Relaxed structures from a DFT study of an O vacancy near the interface of amorphous Al2O3 on amorphous InGaZn4O7

They can include metastable forms and reference structures, such as a clean host or a free molecule. Learned potentials proposed many of the starting structures, and made any amorphous part.

A periodic cell (Al52Ga11In11O154Zn44, charge +1, net moment 1 μB), relaxed in r2SCAN:
272
Lattice="11 0 0 0 11 0 0 0 25.5228" pbc="T T T"
Al 3.627 1.358 0.046
Zn 3.559 4.389 0.051
Zn 0.56 1.333 0.217
O 5.513 3.889 0.175
O 8.568 7.756 0.179
Al 10.691 4.574 0.352
Zn 2.249 6.978 0.394
Zn 10.522 7.902 0.443
Zn 5.095 8.641 0.39
Ga 6.649 0.504 0.517
O 7.011 9.734 0.587
In 7.57 5.818 0.674
O 3.214 8.849 0.8
Zn 8.619 2.313 1.423
O 2.991 5.597 1.443
O 6.014 7.2 1.436
O 3.947 1.882 1.704
O 10.422 1.558 1.838
O 6.873 1.37 2.124
O 7.757 3.987 2.068
O 10.853 4.468 2.144
O 0.876 7.602 2.088
In 7.747 8.453 2.13
In 5.698 3.196 2.278
Zn 4.463 6.517 2.383
Zn 1.353 5.695 2.585
O 8.702 6.601 2.573
Zn 2.363 8.897 2.638
Zn 10.702 10.897 2.801
Ga 3.045 0.955 3.046
O 9.537 9.357 2.975
O 1.664 10.681 3.042
Zn 0.33 2.777 3.175
O 4.871 4.877 3.328
Zn 10.483 7.671 3.519
In 8.942 4.816 3.644
O 3.792 7.9 3.627
O 6.949 9.577 3.668
Zn 6.314 0.612 3.843
O 2.156 2.428 3.813
O 4.401 10.977 3.807
O 5.469 2.502 4.392
Zn 5.249 8.963 4.441
O 1.944 5.459 4.452
Ga 8.648 10.007 4.624
O 10.195 3.367 4.715
In 3.427 3.844 4.662
O 10.281 0.162 4.803
Zn 5.735 5.762 4.834
O 0.935 8.378 4.835
O 9.952 6.314 5.05
Zn 2.611 7.288 5.083
Zn 1.046 10.331 5.168
O 7.558 5.014 5.274
O 7.661 0.435 5.36
O 6.354 7.391 5.575
Zn 4.299 0.563 5.673
In 0.373 4.827 5.758
O 8.916 8.647 5.849
Zn 9.423 1.578 5.908
Ga 8.129 6.855 5.916
O 4.643 4.667 6.095
O 2.445 0.258 6.162
In 6.445 3.247 6.176
O 5.008 9.763 6.209
In 10.775 7.957 6.585
O 1.829 3.588 6.668
O 3.265 7.701 6.845
Zn 6.618 10.796 6.894
O 5.394 1.464 7.044
Zn 1.514 1.661 6.989
O 8.191 2.469 7.144
Zn 5.349 8.143 7.235
O 0.574 6.169 7.442
Zn 2.873 9.609 7.361
O 0.823 9.473 7.476
O 10.707 1.494 7.586
O 8.712 6.842 7.741
Zn 4.672 5.128 7.971
O 6.237 4.037 8.215
Zn 2.34 6.803 8.246
O 6.716 9.607 8.407
Zn 9.689 2.866 8.53
Ga 1.972 3.831 8.526
O 5.589 6.76 8.544
Zn 4.224 1.185 8.562
Zn 0.06 10.838 8.584
Zn 6.968 2.337 8.773
Zn 7.293 5.611 8.838
O 2.553 2.11 8.886
Zn 10.239 5.718 8.936
O 3.833 10.3 8.934
O 3.12 5.109 9.141
In 8.294 8.474 9.097
O 8.79 4.459 9.346
O 0.403 4.009 9.44
O 9.487 10.109 9.604
O 5.663 1.405 9.935
O 2.402 7.65 9.924
Zn 5.647 10.22 10.045
O 8.547 2.031 10.072
O 1.135 10.944 10.233
O 10.437 7.116 10.27
O 7.518 7.065 10.423
Zn 5.512 7.284 10.398
Ga 8.513 0.325 10.723
In 2.818 9.592 10.685
In 2.121 1.676 10.947
Ga 8.408 3.678 11.088
Ga 1.067 7.229 11.074
Zn 3.486 5.112 11.18
O 4.741 8.842 11.251
Zn 10.727 9.884 11.272
O 7.13 10.351 11.304
Ga 5.382 2.471 11.394
O 6.596 3.882 11.38
Zn 0.374 4.364 11.389
O 3.673 3.19 11.546
Zn 8.964 6.943 11.735
O 3.433 0.307 11.834
O 9.581 4.931 11.843
O 4.925 6.143 11.954
O 1.158 8.802 12.023
O 9.714 0.315 12.114
O 0.67 2.6 12.145
O 1.688 5.72 12.132
O 9.34 8.658 12.612
Zn 6.441 5.292 12.78
O 8.493 2.682 12.95
Ga 10.135 1.829 13.009
Zn 4.728 7.856 12.972
Zn 7.693 9.604 12.987
O 5.596 1.635 13.147
Al 4.076 0.576 13.421
O 7.976 6.207 13.631
Zn 10.941 8.748 13.659
Zn 9.576 5.181 13.79
Al 1.841 6.238 13.926
O 2.979 7.581 13.855
Zn 4.205 3.352 14.034
Ga 7.088 2.403 14.123
Zn 1.452 2.661 14.142
O 6.324 8.355 14.087
O 3.115 1.747 14.249
O 0.147 6.865 14.177
O 6.147 4.056 14.345
O 10.813 3.94 14.405
O 4.201 10.043 14.366
O 0.042 1.297 14.46
O 7.205 10.673 14.59
O 1.238 9.713 14.803
Al 2.838 8.965 14.931
Al 7.54 7.324 14.964
Al 5.784 9.794 15.248
Al 0.325 0.029 15.569
O 1.711 5.751 15.7
O 7.81 1.897 15.778
O 9.01 7.803 15.861
Al 8.121 0.18 15.984
Al 5.894 4.8 16.042
O 4.272 5.676 15.998
Al 0.14 6.744 15.963
O 9.698 10.393 15.951
Al 10.897 3.893 16.14
O 4.567 3.255 16.19
O 6.703 6.424 16.196
O 1.599 3.21 16.252
Al 3.003 4.391 16.288
O 5.34 0.182 16.56
O 10.146 5.477 16.639
O 3.139 8.353 16.558
O 6.351 8.919 16.692
O 7.433 4.211 16.943
O 0.347 8.18 17.02
Al 9.721 8.943 16.973
O 0.884 0.539 17.073
Al 4.865 1.789 17.139
O 9.913 2.964 17.211
Al 8.009 2.587 17.488
Al 3.586 6.536 17.462
Al 1.64 1.97 17.558
Al 8.613 5.363 17.579
O 7.746 10.982 17.728
Al 6.448 7.468 17.783
Al 1.908 8.653 17.833
O 3.307 1.524 17.957
O 3.034 4.799 17.99
Al 6.092 10.248 17.985
O 6.208 2.375 18.192
O 5.072 6.535 18.446
O 7.815 6.612 18.544
O 2.439 7.212 18.631
O 9.507 9.423 18.667
O 2.237 10.04 18.825
O 1.122 2.955 18.922
O 8.839 1.896 19.018
Al 10.232 3.083 19.093
O 9.177 4.569 19.123
O 5.978 8.814 19.075
Al 8.959 0.138 19.223
O 5.123 0.152 19.331
Al 3.359 0.329 19.267
Al 2.522 4.201 19.557
Al 5.78 3.104 19.723
O 3.978 3.117 20.104
O 6.48 4.701 20.063
O 1.125 5.316 20.08
Al 5.209 5.927 20.108
O 0.74 8.416 20.128
Al 10.011 8.504 20.073
Al 8.189 5.63 20.172
O 10.691 0.259 20.26
Al 2.024 6.974 20.346
Al 1.192 10.149 20.426
O 9.343 6.995 20.477
O 3.576 5.583 20.641
Al 5.054 8.642 20.582
O 7.784 10.818 20.552
O 2.466 0.414 20.792
Al 6.136 0.347 20.884
O 10.539 3.033 20.932
O 3.321 8.339 20.982
O 5.946 2.078 21.148
O 5.872 7.159 21.199
Al 0.549 4.382 21.432
Al 10.756 1.437 21.669
O 9.535 9.19 21.65
O 5.314 9.985 21.665
Al 4.303 2.628 21.849
O 2.179 3.781 22.022
O 8.373 5.553 22.039
O 1.838 6.654 22.15
Al 9.037 7.3 22.206
Al 8.427 10.491 22.231
O 0.966 10.064 22.361
O 9.248 1.138 22.528
Al 3.288 5.339 22.52
Al 2.366 0.319 22.586
O 3.986 1.145 22.759
O 4.724 4.089 22.812
Al 2.982 8.075 22.763
O 1.085 1.619 22.925
O 6.85 0.326 22.986
O 10.78 4.817 22.976
O 7.641 7.944 23.017
Al 5.984 7.221 23.101
O 4.22 6.83 23.164
O 10.446 7.497 23.289
O 7.552 3.38 23.406
Al 8.95 4.585 23.359
Al 10.631 9.314 23.388
Al 5.081 10.565 23.395
O 3.267 9.851 23.498
Al 7.911 1.663 23.559
Al 0.828 6.359 23.675
Al 1.652 3.261 23.766
O 8.977 9.954 23.901
Al 6.04 4.218 24.013
O 2.28 5.085 24.087
O 5.76 8.871 24.104
O 6.545 5.88 24.22
O 1.952 7.866 24.245
Al 7.713 8.896 24.566
O 3.039 2.737 24.738
Al 2.131 9.575 25.028
O 5.057 0.421 25.087
O 0.408 3.157 25.109
O 9.077 4.728 25.141
O 0.307 9.542 25.099
O 8.025 1.474 25.284
O 0.349 6.143 25.438
O 2.183 0.328 25.515

A periodic cell (Al52Ga11In11O154Zn44, charge +2), relaxed in r2SCAN:
272
Lattice="11 0 0 0 11 0 0 0 25.5228" pbc="T T T"
Al 3.618 1.356 0.026
Zn 3.538 4.378 0.07
Zn 0.554 1.343 0.216
O 5.501 3.908 0.202
O 8.558 7.763 0.176
Al 10.673 4.582 0.355
Zn 2.236 6.968 0.385
Zn 5.087 8.646 0.375
Ga 6.638 0.5 0.519
Zn 10.508 7.907 0.469
O 6.991 9.727 0.577
In 7.56 5.827 0.689
O 3.203 8.846 0.787
Zn 8.609 2.312 1.43
O 2.982 5.6 1.449
O 6.004 7.206 1.434
O 3.933 1.886 1.687
O 10.42 1.563 1.84
O 6.864 1.361 2.129
O 7.754 3.983 2.081
O 10.847 4.471 2.15
O 0.873 7.601 2.104
In 7.739 8.46 2.129
In 5.699 3.195 2.289
Zn 4.462 6.513 2.385
Zn 1.352 5.693 2.595
O 8.689 6.603 2.578
Zn 2.373 8.89 2.623
Zn 10.677 10.895 2.779
Ga 3.052 0.962 3.035
O 9.536 9.348 2.988
O 1.663 10.684 3.017
Zn 0.335 2.778 3.179
O 4.87 4.879 3.34
Zn 10.489 7.669 3.533
In 8.946 4.814 3.644
O 3.794 7.903 3.63
O 6.957 9.574 3.686
O 2.162 2.42 3.829
O 4.395 10.981 3.812
Zn 6.319 0.612 3.856
O 5.483 2.502 4.396
Zn 5.258 8.951 4.446
O 1.95 5.458 4.462
Ga 8.658 9.996 4.644
O 10.203 3.366 4.724
In 3.436 3.843 4.677
O 10.293 0.156 4.802
Zn 5.754 5.75 4.842
O 0.954 8.394 4.857
O 9.961 6.325 5.056
Zn 2.627 7.283 5.091
Zn 1.091 10.354 5.054
O 7.575 5.001 5.288
O 7.675 0.431 5.375
O 6.374 7.379 5.592
Zn 4.287 0.539 5.679
In 0.378 4.825 5.761
Zn 9.433 1.572 5.913
Ga 8.15 6.841 5.929
O 8.929 8.649 5.894
O 4.666 4.652 6.112
O 2.428 0.206 6.176
In 6.458 3.236 6.19
O 5.007 9.744 6.216
In 10.805 7.969 6.597
O 1.837 3.571 6.663
O 3.289 7.661 6.86
Zn 6.618 10.781 6.892
O 5.401 1.45 7.027
Zn 1.526 1.648 6.972
O 8.219 2.471 7.169
Zn 5.353 8.115 7.24
Zn 2.887 9.576 7.363
O 0.58 6.152 7.453
O 10.724 1.464 7.59
O 0.886 9.332 7.662
O 8.716 6.801 7.763
Zn 4.701 5.14 7.981
O 6.259 4.028 8.244
Zn 2.328 6.809 8.271
O 6.715 9.608 8.42
Ga 2.001 3.817 8.515
Zn 4.261 1.17 8.556
Zn 9.733 2.846 8.555
O 5.623 6.761 8.583
Zn 0.091 10.814 8.563
Zn 7.022 2.335 8.791
O 2.589 2.095 8.87
Zn 7.323 5.58 8.866
O 3.869 10.28 8.938
Zn 10.278 5.708 8.957
O 3.141 5.092 9.14
In 8.266 8.438 9.073
O 8.836 4.444 9.404
O 0.438 3.973 9.452
O 9.488 10.061 9.581
O 5.697 1.413 9.929
O 2.487 7.577 9.987
O 8.607 2 10.112
Zn 5.644 10.201 10.057
O 1.16 10.936 10.226
O 10.514 7.061 10.334
Zn 5.537 7.274 10.44
O 7.552 7.039 10.458
Ga 8.533 0.273 10.71
In 2.833 9.563 10.658
In 2.174 1.663 10.919
Ga 8.486 3.651 11.128
Ga 1.146 7.178 11.143
Zn 3.503 5.116 11.166
Zn 10.755 9.787 11.159
O 4.746 8.809 11.313
O 7.115 10.368 11.316
Ga 5.412 2.482 11.378
O 6.677 3.842 11.448
Zn 0.435 4.345 11.397
O 3.711 3.192 11.548
Zn 9.023 6.9 11.746
O 3.483 0.281 11.788
O 9.65 4.887 11.936
O 4.957 6.094 11.998
O 1.19 8.798 12.021
O 9.753 0.192 12.101
O 0.718 2.556 12.137
O 1.719 5.684 12.183
O 9.305 8.622 12.622
Zn 6.538 5.316 12.772
Ga 10.229 1.698 12.922
O 8.639 2.652 12.987
Zn 4.617 7.77 13.008
Zn 7.646 9.542 12.962
O 5.67 1.583 13.141
Al 4.114 0.492 13.375
Zn 10.933 8.845 13.602
O 8.052 6.153 13.708
Zn 9.768 5.227 13.864
O 2.88 7.422 13.958
O 3.192 1.764 14.138
Ga 7.209 2.344 14.083
Al 1.615 6.109 14.08
O 6.316 8.3 14.091
Zn 1.515 2.66 14.153
Zn 4.522 3.064 14.181
O 0.048 6.98 14.2
O 6.222 4.007 14.327
O 0.562 4.441 14.333
O 4.178 9.967 14.342
O 0.03 1.433 14.508
O 7.171 10.654 14.586
O 1.226 9.777 14.774
Al 2.774 8.902 14.928
Al 7.568 7.317 14.976
Al 5.772 9.719 15.241
Al 0.342 0.105 15.576
O 7.872 1.903 15.786
O 9.05 7.873 15.901
O 9.693 10.477 15.937
Al 8.094 0.18 15.963
Al 6.011 4.73 16.015
O 4.24 5.361 16.001
Al 10.833 6.997 15.977
O 2.007 3.247 16.128
O 1.508 6.015 16.063
Al 0.535 4.426 16.19
O 6.701 6.368 16.163
O 4.932 2.983 16.273
O 9.977 5.499 16.392
O 5.315 0.047 16.568
O 3.114 8.325 16.557
Al 3.494 3.907 16.697
O 6.446 8.857 16.676
O 7.468 4.127 16.966
Al 9.684 9.091 17.02
O 0.92 0.606 17.066
O 0.282 8.338 17.072
O 10.875 3.255 17.307
Al 4.922 1.556 17.36
Al 3.361 6.408 17.366
Al 7.806 2.469 17.53
Al 8.61 5.343 17.533
Al 1.435 2.161 17.551
O 7.694 0.053 17.716
Al 6.373 7.405 17.761
Al 1.895 8.656 17.846
O 3.26 1.627 17.926
Al 6.103 10.162 17.971
O 3.089 4.682 18.16
O 6.231 2.318 18.37
O 4.957 6.505 18.351
O 7.763 6.573 18.498
O 2.354 7.172 18.619
O 9.092 1.95 18.673
O 9.442 9.507 18.697
O 2.203 10.056 18.827
Al 10.417 3.213 19.07
O 9.21 4.59 19.056
O 5.91 8.783 19.06
O 5.061 0.204 19.225
Al 9.029 0.234 19.217
Al 3.241 0.42 19.242
O 1.313 2.814 19.223
Al 5.783 3.135 19.849
Al 2.534 4.117 19.77
O 6.459 4.739 20.048
Al 5.149 5.95 20.045
O 1.065 5.307 20.075
Al 8.187 5.634 20.131
O 0.695 8.435 20.134
Al 9.968 8.544 20.067
O 4.018 3.065 20.219
O 10.673 0.303 20.27
Al 1.955 6.964 20.337
O 9.29 7.03 20.431
Al 1.172 10.156 20.447
O 7.798 10.967 20.506
Al 4.991 8.643 20.58
O 3.556 5.559 20.667
O 2.459 0.393 20.82
Al 6.11 0.363 20.798
O 10.45 3.088 20.937
O 3.271 8.334 20.973
O 5.991 2.066 21.226
O 5.818 7.163 21.169
Al 0.482 4.422 21.457
O 9.468 9.217 21.624
O 5.305 10.02 21.605
Al 10.74 1.492 21.669
Al 4.355 2.591 21.941
O 2.128 3.826 21.996
O 8.38 5.549 21.998
O 1.803 6.65 22.146
Al 9.009 7.314 22.177
Al 8.411 10.539 22.222
O 0.926 10.078 22.375
O 9.238 1.171 22.538
Al 3.267 5.345 22.535
Al 2.341 0.317 22.607
O 3.978 1.117 22.8
Al 2.949 8.07 22.758
O 1.076 1.649 22.91
O 4.705 4.084 22.853
O 6.853 0.305 23.013
O 10.744 4.836 23.009
O 7.617 7.932 23.006
Al 5.961 7.218 23.087
O 4.195 6.832 23.162
O 10.421 7.513 23.257
O 7.524 3.391 23.418
Al 8.909 4.608 23.366
Al 10.606 9.323 23.407
Al 5.081 10.56 23.381
O 3.251 9.833 23.48
Al 7.89 1.672 23.571
Al 0.794 6.373 23.678
Al 1.633 3.279 23.765
O 8.963 9.96 23.891
Al 6.026 4.23 24.046
O 2.257 5.088 24.091
O 5.74 8.873 24.078
O 6.541 5.887 24.213
O 1.923 7.863 24.24
Al 7.7 8.896 24.55
O 3.031 2.743 24.722
Al 2.115 9.568 25.02
O 5.047 0.411 25.088
O 0.399 3.166 25.114
O 0.291 9.538 25.114
O 9.054 4.734 25.15
O 8.011 1.481 25.293
O 0.325 6.156 25.442
O 2.168 0.332 25.47

A periodic cell (Al52Ga11In11O154Zn44, charge +2), relaxed in r2SCAN:
272
Lattice="11 0 0 0 11 0 0 0 25.5228" pbc="T T T"
Al 3.6 1.356 0.021
Zn 3.524 4.38 0.058
Zn 0.538 1.343 0.205
O 5.487 3.909 0.19
O 8.541 7.765 0.169
Al 10.657 4.585 0.346
Zn 2.227 6.961 0.363
Zn 5.071 8.649 0.367
Ga 6.625 0.504 0.507
Zn 10.493 7.91 0.452
O 6.977 9.731 0.572
In 7.544 5.832 0.672
O 3.186 8.841 0.777
Zn 8.598 2.319 1.421
O 2.968 5.601 1.442
O 5.993 7.21 1.428
O 3.917 1.893 1.683
O 10.409 1.569 1.837
O 6.85 1.368 2.12
O 7.745 3.992 2.072
O 10.833 4.477 2.143
O 0.854 7.605 2.098
In 7.725 8.466 2.122
In 5.689 3.201 2.273
Zn 4.446 6.522 2.373
Zn 1.337 5.703 2.587
O 8.686 6.616 2.58
Zn 2.353 8.889 2.612
Zn 10.666 10.904 2.779
Ga 3.036 0.965 3.027
O 9.52 9.361 2.986
O 1.65 10.685 3.021
Zn 0.326 2.787 3.171
O 4.867 4.889 3.327
Zn 10.469 7.674 3.523
In 8.939 4.822 3.636
O 3.779 7.907 3.624
O 6.939 9.576 3.682
Zn 6.306 0.614 3.841
O 2.149 2.422 3.834
O 4.382 10.986 3.805
O 5.464 2.511 4.387
Zn 5.237 8.961 4.44
O 1.941 5.458 4.456
Ga 8.643 10.002 4.639
O 10.198 3.374 4.722
In 3.437 3.851 4.653
O 10.283 0.162 4.805
Zn 5.743 5.765 4.83
O 0.943 8.396 4.85
O 9.952 6.329 5.06
Zn 2.616 7.286 5.089
Zn 1.081 10.352 5.056
O 7.563 5.011 5.277
O 7.657 0.438 5.366
O 6.363 7.388 5.594
Zn 4.274 0.556 5.666
In 0.373 4.832 5.762
Zn 9.421 1.58 5.904
Ga 8.14 6.848 5.927
O 8.918 8.656 5.887
O 4.652 4.666 6.1
O 2.416 0.224 6.178
In 6.445 3.25 6.176
O 4.976 9.752 6.213
In 10.793 7.972 6.591
O 1.827 3.579 6.685
Zn 1.496 1.669 6.931
O 3.281 7.66 6.86
Zn 6.596 10.787 6.879
O 5.383 1.461 7.02
O 8.211 2.484 7.152
Zn 5.348 8.122 7.238
Zn 2.889 9.582 7.355
O 0.576 6.16 7.456
O 10.718 1.477 7.593
O 0.882 9.338 7.646
O 8.708 6.816 7.761
Zn 4.691 5.155 7.968
O 6.251 4.042 8.227
Zn 2.318 6.825 8.278
O 6.695 9.607 8.401
Zn 4.234 1.177 8.542
Zn 9.724 2.862 8.547
Ga 1.987 3.826 8.534
O 5.611 6.77 8.588
Zn 0.087 10.816 8.554
Zn 7.017 2.349 8.768
O 2.605 2.132 8.95
Zn 7.313 5.592 8.866
O 3.853 10.292 8.942
Zn 10.274 5.725 8.96
O 3.142 5.096 9.149
In 8.255 8.453 9.069
O 8.834 4.459 9.39
O 0.429 3.987 9.471
O 9.478 10.078 9.564
O 5.685 1.426 9.901
O 2.49 7.58 9.999
Zn 5.634 10.209 10.042
O 8.588 2.018 10.1
O 1.143 10.928 10.22
O 10.51 7.078 10.335
Zn 5.536 7.302 10.442
O 7.547 7.054 10.456
Ga 8.529 0.291 10.699
In 2.825 9.579 10.673
In 2.12 1.652 10.945
Ga 8.489 3.67 11.12
Zn 3.499 5.184 11.146
Ga 1.137 7.195 11.151
Zn 10.725 9.787 11.163
Ga 5.461 2.488 11.347
O 4.736 8.836 11.314
O 7.116 10.368 11.287
O 6.681 3.883 11.403
Zn 0.433 4.366 11.415
O 3.8 3.283 11.716
O 3.454 0.32 11.814
Zn 9.017 6.921 11.751
O 9.643 4.903 11.935
O 4.958 6.127 12
O 1.183 8.817 12.021
O 9.754 0.235 12.081
O 0.704 2.576 12.155
O 1.718 5.7 12.187
O 9.306 8.664 12.589
Zn 6.551 5.347 12.75
Ga 10.19 1.731 12.941
O 8.597 2.678 12.999
Zn 4.599 7.792 13.014
Zn 7.627 9.555 12.951
O 5.676 1.586 13.094
Al 4.111 0.549 13.4
Zn 10.921 8.866 13.604
O 8.047 6.186 13.696
Zn 4.403 3.274 13.751
Zn 9.748 5.233 13.871
O 2.856 7.452 13.949
Ga 7.144 2.366 14.092
Al 1.599 6.13 14.089
O 6.295 8.313 14.074
O 3.227 1.845 14.164
Zn 1.505 2.654 14.182
O 0.027 7 14.194
O 6.153 4.025 14.272
O 0.544 4.457 14.329
O 4.156 10 14.338
O 0.004 1.45 14.515
O 7.151 10.658 14.572
O 1.207 9.805 14.766
Al 2.754 8.931 14.921
Al 7.527 7.323 14.979
Al 5.748 9.733 15.23
Al 0.311 0.117 15.58
O 7.835 1.905 15.78
O 4.176 5.382 15.941
O 9.011 7.879 15.901
O 9.666 10.482 15.923
Al 8.065 0.184 15.955
Al 5.949 4.701 15.986
Al 10.8 7.01 15.969
O 1.97 3.249 16.121
O 1.478 6.033 16.061
O 6.648 6.353 16.138
Al 0.511 4.437 16.188
O 4.952 3.04 16.302
O 9.949 5.506 16.374
O 3.085 8.343 16.544
O 5.309 0.065 16.558
Al 3.477 3.908 16.638
O 6.404 8.85 16.655
O 7.448 4.131 16.934
Al 9.649 9.101 17.016
O 0.889 0.616 17.069
O 0.252 8.351 17.059
Al 4.914 1.591 17.324
O 10.851 3.268 17.305
Al 3.318 6.4 17.335
Al 1.42 2.169 17.546
Al 7.79 2.488 17.519
Al 8.579 5.343 17.515
O 7.682 0.022 17.706
Al 6.332 7.393 17.736
Al 1.868 8.659 17.834
O 3.249 1.623 17.903
Al 6.075 10.16 17.96
O 3.056 4.674 18.115
O 4.921 6.489 18.326
O 6.234 2.294 18.377
O 7.73 6.572 18.477
O 2.326 7.17 18.601
O 9.073 1.947 18.657
O 9.431 9.51 18.696
O 2.178 10.058 18.815
O 9.179 4.589 19.042
O 5.88 8.771 19.04
Al 10.393 3.214 19.062
O 5.04 0.185 19.227
Al 9.006 0.233 19.206
Al 3.227 0.418 19.221
O 1.296 2.813 19.216
Al 2.519 4.122 19.73
Al 5.768 3.131 19.837
O 6.438 4.739 20.036
Al 5.126 5.95 20.023
O 1.049 5.303 20.062
Al 8.159 5.637 20.115
O 0.677 8.433 20.128
Al 9.952 8.546 20.062
O 4 3.071 20.199
O 10.654 0.304 20.263
Al 1.939 6.963 20.322
O 9.257 7.037 20.416
Al 1.155 10.158 20.431
O 7.777 10.967 20.502
O 3.533 5.56 20.647
Al 4.973 8.644 20.567
O 2.445 0.395 20.804
Al 6.085 0.362 20.782
O 10.431 3.088 20.928
O 3.253 8.335 20.96
O 5.965 2.063 21.219
O 5.797 7.16 21.154
Al 0.475 4.413 21.445
O 9.455 9.219 21.621
O 5.295 10.014 21.602
Al 10.721 1.491 21.659
Al 4.326 2.595 21.924
O 2.118 3.821 21.996
O 8.365 5.548 21.987
O 1.786 6.648 22.133
Al 8.988 7.311 22.166
Al 8.39 10.54 22.215
O 0.913 10.076 22.362
O 9.22 1.171 22.531
Al 3.249 5.345 22.521
Al 2.325 0.317 22.59
Al 2.93 8.073 22.743
O 3.958 1.121 22.791
O 4.687 4.085 22.841
O 1.057 1.647 22.904
O 6.836 0.306 23.017
O 10.734 4.831 22.997
O 7.597 7.933 22.994
O 4.177 6.835 23.149
Al 5.941 7.219 23.073
O 10.402 7.51 23.246
O 7.51 3.393 23.409
Al 8.899 4.606 23.351
Al 10.588 9.322 23.389
Al 5.065 10.563 23.372
O 3.235 9.836 23.472
Al 7.874 1.674 23.563
Al 0.777 6.373 23.664
Al 1.616 3.28 23.758
O 8.945 9.959 23.884
Al 6.01 4.232 24.031
O 2.244 5.092 24.086
O 5.725 8.874 24.073
O 6.519 5.89 24.203
O 1.905 7.864 24.227
Al 7.68 8.897 24.539
O 3.01 2.742 24.72
Al 2.099 9.569 25.009
O 5.03 0.413 25.084
O 0.382 3.167 25.108
O 9.04 4.738 25.138
O 0.274 9.54 25.099
O 8 1.487 25.287
O 0.311 6.158 25.433
O 2.153 0.328 25.479
